Relaxed crystal structures

Ca2LaN2 (R-3m), relaxed in vdW-DF-cx:
{"group": "R-3m", "cell": {"a": 3.646, "c": 28.221}, "sites": [["Ca", "6c", 0, 0, 0.2351], ["La", "3a", 0, 0, 0], ["N", "6c", 0, 0, 0.3878]]}

Ca2LaN2 (P-3m1), relaxed in vdW-DF-cx:
{"group": "P-3m1", "cell": {"a": 3.647, "c": 9.365}, "sites": [["La", "1a", 0, 0, 0], ["N", "2d", "1/3", "2/3", 0.1642], ["Ca", "2d", "1/3", "2/3", 0.704]]}

Ca4LaN3 (R-3m), relaxed in vdW-DF-cx:
{"group": "R-3m", "cell": {"a": 3.618, "c": 47.132}, "sites": [["La", "3a", 0, 0, 0], ["N", "6c", 0, 0, 0.3005], ["Ca", "6c", 0, 0, 0.3925], ["Ca", "6c", 0, 0, 0.1929], ["N", "3b", 0, 0, 0.5]]}

Na4Ca2LaN2 (P-3m1), relaxed in vdW-DF-cx:
{"group": "P-3m1", "cell": {"a": 3.669, "c": 21.859}, "sites": [["La", "1a", 0, 0, 0], ["N", "2d", "1/3", "2/3", 0.0701], ["Ca", "2d", "1/3", "2/3", 0.8737], ["Na", "2c", 0, 0, 0.2826], ["Na", "2d", "1/3", "2/3", 0.428]]}

Ca6LaN2 (P-3m1), relaxed in vdW-DF-cx:
{"group": "P-3m1", "cell": {"a": 3.707, "c": 22.218}, "sites": [["La", "1a", 0, 0, 0], ["N", "2d", "1/3", "2/3", 0.0682], ["Ca", "2d", "1/3", "2/3", 0.8766], ["Ca", "2c", 0, 0, 0.2837], ["Ca", "2d", "1/3", "2/3", 0.4278]]}

CaLaGa4 (P6/mmm), relaxed in vdW-DF-cx:
{"group": "P6/mmm", "cell": {"a": 4.278, "c": 8.63}, "sites": [["Ca", "1a", 0, 0, 0], ["La", "1b", 0, 0, 0.5], ["Ga", "4h", "1/3", "2/3", 0.2531]]}

Na5Ca2LaN2 (R-3m), relaxed in vdW-DF-cx:
{"group": "R-3m", "cell": {"a": 3.671, "c": 75.003}, "sites": [["La", "3a", 0, 0, 0], ["N", "6c", 0, 0, 0.3129], ["Ca", "6c", 0, 0, 0.3701], ["Na", "6c", 0, 0, 0.0822], ["Na", "6c", 0, 0, 0.2087], ["Na", "3b", 0, 0, 0.5]]}

Na5Ca2LaN2 (P-3m1), relaxed in vdW-DF-cx:
{"group": "P-3m1", "cell": {"a": 3.674, "c": 24.916}, "sites": [["La", "1a", 0, 0, 0], ["N", "2d", "1/3", "2/3", 0.0614], ["Ca", "2d", "1/3", "2/3", 0.8894], ["Na", "2c", 0, 0, 0.2475], ["Na", "2d", "1/3", "2/3", 0.6263], ["Na", "1b", 0, 0, 0.5]]}

Na5Ca2LaN2 (P3m1), relaxed in vdW-DF-cx:
{"group": "P3m1", "cell": {"a": 3.661, "c": 24.971}, "sites": [["Ca", "1a", 0, 0, 0], ["N", "1b", "1/3", "2/3", 0.0743], ["La", "1c", "2/3", "1/3", 0.115], ["Na", "1a", 0, 0, 0.2562], ["Na", "1c", "2/3", "1/3", 0.3827], ["Na", "1a", 0, 0, 0.5095], ["Na", "1b", "1/3", "2/3", 0.6353], ["Na", "1a", 0, 0, 0.7614], ["Ca", "1b", "1/3", "2/3", 0.9025], ["N", "1c", "2/3", "1/3", 0.9478]]}

Na3CaLaN (P3m1), relaxed in vdW-DF-cx:
{"group": "P3m1", "cell": {"a": 3.599, "c": 15.946}, "sites": [["N", "1a", 0, 0, 0], ["La", "1b", "1/3", "2/3", 0.0845], ["Na", "1c", "2/3", "1/3", 0.3038], ["Na", "1a", 0, 0, 0.5053], ["Na", "1b", "1/3", "2/3", 0.7049], ["Ca", "1c", "2/3", "1/3", 0.9132]]}

Na5Ca2LaN2 (Cm), relaxed in vdW-DF-cx:
{"group": "Cm", "cell": {"a": 6.33, "b": 10.927, "c": 25.085, "beta": 90.18}, "sites": [["Na", "2a", 0, 0, 0], ["Na", "2a", -0.0014, 0, 0.2524], ["Na", "2a", 0.0083, 0, 0.5045], ["Na", "2a", 0.3311, 0, 0.1267], ["Na", "2a", 0.6667, 0, 0.3801], ["Na", "4b", -0.0006, 0.3337, 0.2524], ["Na", "4b", 0.1667, 0.1666, 0.3771], ["Na", "4b", 0.3318, 0.3332, 0.1267], ["Na", "4b", 0.495, 0.171, 0.5048], ["Na", "4b", 0.4996, 0.1668, 0.9998], ["Ca", "2a", 0.3273, 0, 0.8637], ["Ca", "2a", 0.9945, 0, 0.7566], ["Ca", "4b", 0.1669, 0.1653, 0.6458], ["Ca", "4b", 0.3339, 0.3356, 0.8638], ["La", "2a", 0.6736, 0, 0.6412], ["La", "4b", 0.4969, 0.167, 0.7569], ["N", "2a", 0.3561, 0, 0.6887], ["N", "2a", 0.6591, 0, 0.8151], ["N", "4b", 0.1681, 0.169, 0.8142], ["N", "4b", 0.3266, 0.3373, 0.69]]}

Na5Ca2LaN2 (P3m1), relaxed in vdW-DF-cx:
{"group": "P3m1", "cell": {"a": 3.67, "c": 49.943}, "sites": [["Ca", "1a", 0, 0, 0], ["N", "1b", "1/3", "2/3", 0.0234], ["La", "1c", "2/3", "1/3", 0.0551], ["N", "1a", 0, 0, 0.085], ["La", "1b", "1/3", "2/3", 0.1165], ["N", "1c", "2/3", "1/3", 0.1467], ["Ca", "1a", 0, 0, 0.1717], ["Ca", "1c", "2/3", "1/3", 0.2473], ["N", "1a", 0, 0, 0.2725], ["Ca", "1b", "1/3", "2/3", 0.2965], ["Na", "1c", "2/3", "1/3", 0.3657], ["Na", "1a", 0, 0, 0.4291], ["Na", "1b", "1/3", "2/3", 0.4919], ["Na", "1c", "2/3", "1/3", 0.5546], ["Na", "1a", 0, 0, 0.6166], ["Na", "1b", "1/3", "2/3", 0.679], ["Na", "1c", "2/3", "1/3", 0.7411], ["Na", "1a", 0, 0, 0.8039], ["Na", "1b", "1/3", "2/3", 0.8668], ["Na", "1c", "2/3", "1/3", 0.9303]]}
